Relaxed structures: Cmcm YSi(001) on Pm-3m HoTl(110)

7 cells of YSi(001) on 8 of HoTl(110), with [010] along [1-10]; the film is strained by +0.3% and −0.3% in the plane and +0.3% along its normal. The learned potential PET-MAD placed the film on the substrate, for up to three pairs of terminations. DFT then relaxed up to 6 Å on each side of the interface, with the rest of the substrate held and the rest of the film rigid, and the same atoms of each slab alone.

The interface (40 Ho, 42 Si, 40 Tl and 42 Y atoms), relaxed in r2SCAN+rVV10:
164
Lattice="0 10.553 0 -14.9242 -5.2765 0 0 0 38.4" pbc="T T F"
Tl -13.066 -2.633 7.65
Tl -9.335 -2.633 7.65
Tl -13.066 2.643 7.65
Tl -9.335 2.643 7.65
Tl -5.604 2.643 7.65
Tl -1.873 2.643 7.65
Tl -5.604 7.92 7.65
Tl -1.873 7.92 7.65
Ho -11.2 0.007 7.756
Ho -7.469 0.007 7.756
Ho -3.738 0.007 7.756
Ho -0.007 0.007 7.756
Ho -11.2 5.284 7.756
Ho -7.469 5.284 7.756
Ho -3.738 5.284 7.756
Ho -0.007 5.284 7.756
Tl -13.062 0.008 10.446
Tl -9.331 0.008 10.446
Tl -5.6 0.008 10.446
Tl -1.869 0.008 10.446
Tl -13.062 5.284 10.446
Tl -9.331 5.284 10.446
Tl -5.6 5.284 10.446
Tl -1.869 5.284 10.446
Ho -11.195 -2.634 10.453
Ho -7.464 -2.634 10.453
Ho -11.195 2.643 10.453
Ho -7.464 2.643 10.453
Ho -3.733 2.643 10.453
Ho -0.002 2.643 10.453
Ho -3.733 7.919 10.453
Ho -0.002 7.919 10.453
Tl -13.059 -2.638 13.119
Tl -9.328 -2.638 13.119
Ho -11.193 0 13.119
Ho -7.462 0 13.119
Ho -3.731 0 13.119
Ho 0 0 13.119
Tl -13.059 2.638 13.119
Tl -9.328 2.638 13.119
Tl -5.597 2.638 13.119
Tl -1.865 2.638 13.119
Ho -11.193 5.277 13.119
Ho -7.462 5.276 13.119
Ho -3.731 5.277 13.119
Ho 0 5.277 13.119
Tl -5.597 7.915 13.119
Tl -1.865 7.915 13.119
Ho -11.194 -2.647 15.611
Ho -0.014 2.6 15.625
Ho -7.463 7.902 15.612
Ho -3.72 7.874 15.629
Ho -14.905 2.547 15.749
Ho -3.75 2.551 15.741
Tl -13.04 5.184 15.735
Tl -9.328 5.159 15.723
Tl -5.612 5.183 15.736
Tl -1.857 -0.069 15.818
Tl -1.873 5.207 15.821
Ho -11.194 2.514 15.887
Ho -7.459 2.518 15.883
Tl -13.086 -0.053 15.981
Tl -5.571 -0.052 15.977
Tl -9.326 -0.039 16.038
Tl -13.069 -2.808 18.089
Tl -9.326 -2.751 18.085
Tl -5.584 7.747 18.09
Tl -1.764 2.37 18.225
Tl -1.969 7.651 18.228
Tl -13.181 2.392 18.465
Tl -5.472 2.388 18.463
Ho -14.772 5.085 18.532
Ho -3.88 5.085 18.53
Ho -11.156 5.273 18.487
Ho -7.491 5.274 18.486
Tl -9.326 2.481 18.556
Ho -3.441 -0.329 18.844
Ho -0.292 4.947 18.848
Ho -11.33 -0.385 18.976
Ho -7.324 -0.385 18.974
Si -9.325 0.059 21.05
Y -13.585 -2.994 21.078
Y -9.324 -3.006 21.114
Si -13.487 0.036 21.058
Si -5.163 0.036 21.058
Si -0.941 0.08 21.081
Y -11.438 2.399 21.086
Y -7.21 2.4 21.086
Y -2.963 2.36 21.064
Si -2.782 5.354 21.08
Y -5.063 7.558 21.078
Y -0.76 7.638 21.066
Si -11.484 5.425 21.214
Si -7.167 5.425 21.214
Si -11.463 -3.639 23.05
Y -11.434 -0.651 22.979
Y -7.215 -0.65 22.979
Y -2.978 -0.664 22.971
Si -13.565 1.623 22.978
Si -9.323 1.622 22.981
Si -5.082 1.623 22.977
Si -0.823 1.617 22.981
Y -13.631 4.619 22.986
Y -9.325 4.624 23.029
Y -5.017 4.62 22.985
Y -0.746 4.613 22.972
Si -2.899 6.893 22.982
Si -7.185 6.914 23.05
Y -13.603 -2.968 24.948
Si -13.577 0.027 24.948
Si -5.074 0.027 24.948
Y -11.456 2.311 24.923
Y -7.194 2.312 24.922
Y -2.937 2.303 24.925
Si -2.91 5.3 24.949
Y -5.046 7.585 24.948
Y -0.789 7.579 24.925
Y -9.325 -2.961 24.97
Si -9.326 0.028 24.951
Si -0.816 0.023 24.951
Si -11.469 5.308 24.969
Si -7.181 5.307 24.969
Si -11.456 -3.661 26.853
Y -11.456 -0.648 26.871
Y -7.192 -0.648 26.871
Y -2.928 -0.648 26.871
Si -13.588 1.616 26.853
Si -9.324 1.616 26.853
Si -5.06 1.616 26.853
Si -0.796 1.616 26.853
Y -13.588 4.629 26.871
Y -9.324 4.629 26.871
Y -5.06 4.629 26.871
Y -0.795 4.629 26.871
Si -7.192 6.892 26.853
Si -2.928 6.892 26.853
Y -13.587 -2.934 28.806
Y -9.323 -2.934 28.806
Si -13.587 0.061 28.795
Si -9.323 0.061 28.795
Si -5.059 0.061 28.795
Si -0.795 0.061 28.795
Y -11.455 2.342 28.806
Y -7.19 2.342 28.806
Y -2.926 2.342 28.806
Si -11.455 5.337 28.795
Si -7.191 5.337 28.795
Si -2.927 5.337 28.795
Y -5.059 7.619 28.806
Y -0.794 7.619 28.806
Si -11.459 -3.797 30.727
Y -11.456 -0.559 30.704
Y -7.192 -0.559 30.704
Y -2.928 -0.559 30.704
Si -13.591 1.48 30.727
Si -9.327 1.48 30.727
Si -5.063 1.48 30.727
Si -0.798 1.48 30.727
Y -13.588 4.718 30.704
Y -9.324 4.718 30.704
Y -5.06 4.718 30.704
Y -0.796 4.718 30.704
Si -7.195 6.756 30.727
Si -2.93 6.756 30.727

The strained slab of Cmcm YSi(001) alone (42 Si and 42 Y atoms), relaxed in r2SCAN+rVV10:
84
Lattice="0 10.553 0 -14.9242 -5.2765 0 0 0 23.04" pbc="T T F"
Y -13.59 -3.075 6.689
Y -9.326 -3.075 6.69
Si -13.589 0.145 6.654
Si -9.325 0.145 6.654
Si -5.061 0.145 6.654
Si -0.797 0.145 6.654
Y -11.458 2.201 6.689
Y -7.194 2.201 6.689
Y -2.93 2.201 6.69
Si -11.457 5.421 6.654
Si -7.193 5.421 6.654
Si -2.929 5.421 6.654
Y -5.062 7.477 6.689
Y -0.798 7.478 6.69
Si -11.457 -3.732 8.6
Y -11.457 -0.705 8.584
Y -7.193 -0.705 8.584
Y -2.929 -0.705 8.584
Si -13.589 1.545 8.6
Si -9.325 1.545 8.6
Si -5.061 1.545 8.6
Si -0.797 1.545 8.6
Y -13.589 4.571 8.584
Y -9.325 4.571 8.584
Y -5.061 4.571 8.584
Y -0.797 4.571 8.584
Si -7.193 6.821 8.6
Si -2.929 6.821 8.6
Y -13.589 -3.005 10.542
Y -9.325 -3.005 10.542
Y -11.457 2.272 10.542
Y -7.193 2.272 10.542
Y -2.929 2.272 10.542
Y -5.061 7.548 10.542
Y -0.797 7.548 10.542
Si -13.589 -0.025 10.567
Si -9.325 -0.025 10.567
Si -5.061 -0.026 10.567
Si -0.797 -0.025 10.567
Si -11.457 5.251 10.567
Si -7.193 5.251 10.567
Si -2.929 5.251 10.567
Si -11.458 -3.697 12.465
Y -11.457 -0.684 12.483
Y -7.193 -0.684 12.483
Y -2.929 -0.684 12.483
Si -13.59 1.58 12.465
Si -9.326 1.58 12.465
Si -5.061 1.58 12.465
Si -0.797 1.58 12.465
Y -13.589 4.593 12.483
Y -9.325 4.593 12.483
Y -5.061 4.593 12.483
Y -0.797 4.593 12.483
Si -7.193 6.856 12.465
Si -2.929 6.856 12.465
Y -13.588 -2.97 14.419
Y -9.324 -2.97 14.419
Si -13.589 0.024 14.407
Si -9.325 0.024 14.407
Si -5.061 0.024 14.407
Si -0.796 0.024 14.407
Y -11.456 2.306 14.419
Y -7.192 2.306 14.419
Y -2.928 2.306 14.419
Si -11.457 5.301 14.407
Si -7.193 5.301 14.407
Si -2.929 5.301 14.407
Y -5.06 7.583 14.419
Y -0.796 7.583 14.419
Si -11.46 -3.833 16.339
Y -11.458 -0.595 16.316
Y -7.194 -0.595 16.316
Y -2.93 -0.595 16.316
Si -13.592 1.444 16.339
Si -9.328 1.444 16.339
Si -5.064 1.444 16.339
Si -0.8 1.444 16.339
Y -13.59 4.682 16.316
Y -9.326 4.682 16.316
Y -5.062 4.682 16.316
Y -0.798 4.682 16.316
Si -7.196 6.72 16.339
Si -2.932 6.72 16.339
